Relaxed crystal structures

Bi2AcO4I (P4/mmm), relaxed in r2SCAN+rVV10:
{"group": "P4/mmm", "cell": {"a": 4.043, "c": 9.767}, "sites": [["Bi", "2g", 0, 0, 0.2677], ["Ac", "1c", 0.5, 0.5, 0], ["O", "4i", 0, 0.5, 0.1623], ["I", "1d", 0.5, 0.5, 0.5]]}

Bi3O4Cl (P4/mmm), relaxed in r2SCAN+rVV10:
{"group": "P4/mmm", "cell": {"a": 3.908, "c": 9.003}, "sites": [["Bi", "1a", 0, 0, 0], ["Bi", "2h", 0.5, 0.5, 0.2854], ["O", "4i", 0, 0.5, 0.1651], ["Cl", "1b", 0, 0, 0.5]]}

YBiO2Cl2 (P4mm), relaxed in r2SCAN+rVV10:
{"group": "P4mm", "cell": {"a": 3.877, "c": 6.97}, "sites": [["Bi", "1a", 0, 0, 0.183], ["Y", "1b", 0.5, 0.5, 0.8401], ["O", "2c", 0.5, 0, 0.0118], ["Cl", "1b", 0.5, 0.5, 0.402], ["Cl", "1a", 0, 0, 0.6714]]}

BiMgO2Cl (P4mm), relaxed in r2SCAN+rVV10:
{"group": "P4mm", "cell": {"a": 3.87, "c": 5.933}, "sites": [["Bi", "1a", 0, 0, 0.182], ["Mg", "1b", 0.5, 0.5, 0.8802], ["O", "2c", 0.5, 0, -0.0085], ["Cl", "1b", 0.5, 0.5, 0.4753]]}

BiZnO2Cl (P4mm), relaxed in r2SCAN+rVV10:
{"group": "P4mm", "cell": {"a": 3.862, "c": 5.904}, "sites": [["Bi", "1a", 0, 0, 0.19], ["Zn", "1b", 0.5, 0.5, 0.8757], ["O", "2c", 0.5, 0, -0.0014], ["Cl", "1b", 0.5, 0.5, 0.4876]]}

BiScO2Cl2 (P4mm), relaxed in r2SCAN+rVV10:
{"group": "P4mm", "cell": {"a": 3.719, "c": 7.45}, "sites": [["Bi", "1a", 0, 0, 0.187], ["Sc", "1b", 0.5, 0.5, 0.8773], ["O", "2c", 0.5, 0, 0.0117], ["Cl", "1b", 0.5, 0.5, 0.3794], ["Cl", "1a", 0, 0, 0.6872]]}

LuBiO2Cl2 (P4mm), relaxed in r2SCAN+rVV10:
{"group": "P4mm", "cell": {"a": 3.833, "c": 6.952}, "sites": [["Bi", "1a", 0, 0, 0.176], ["Lu", "1b", 0.5, 0.5, 0.8348], ["O", "2c", 0.5, 0, 0.0006], ["Cl", "1b", 0.5, 0.5, 0.3949], ["Cl", "1a", 0, 0, 0.664]]}

BiCdO2Cl (I4mm), relaxed in r2SCAN+rVV10:
{"group": "I4mm", "cell": {"a": 3.859, "c": 11.832}, "sites": [["Bi", "2a", 0, 0, 0.094], ["Cd", "2a", 0, 0, 0.4052], ["Cl", "2a", 0, 0, 0.7727], ["O", "4b", 0, 0.5, 0.0039]]}

LuBiO2Cl2 (Pmma), relaxed in r2SCAN+rVV10:
{"group": "Pmma", "cell": {"a": 5.424, "b": 5.413, "c": 7.055}, "sites": [["Bi", "2e", 0.25, 0, 0.1692], ["Lu", "2f", 0.25, 0.5, -0.1649], ["O", "4g", 0, 0.2571, 0], ["Cl", "2e", 0.25, 0, 0.6497], ["Cl", "2f", 0.25, 0.5, 0.3661]]}

LuBiO2Cl2 (P4/nmm), relaxed in r2SCAN+rVV10:
{"group": "P4/nmm", "origin": 1, "cell": {"a": 3.854, "c": 13.863}, "sites": [["Lu", "2c", 0, 0.5, 0.1531], ["Bi", "2c", 0, 0.5, 0.6781], ["O", "4f", 0, 0, 0.2303], ["Cl", "2c", 0, 0.5, 0.9418], ["Cl", "2c", 0, 0.5, 0.4198]]}
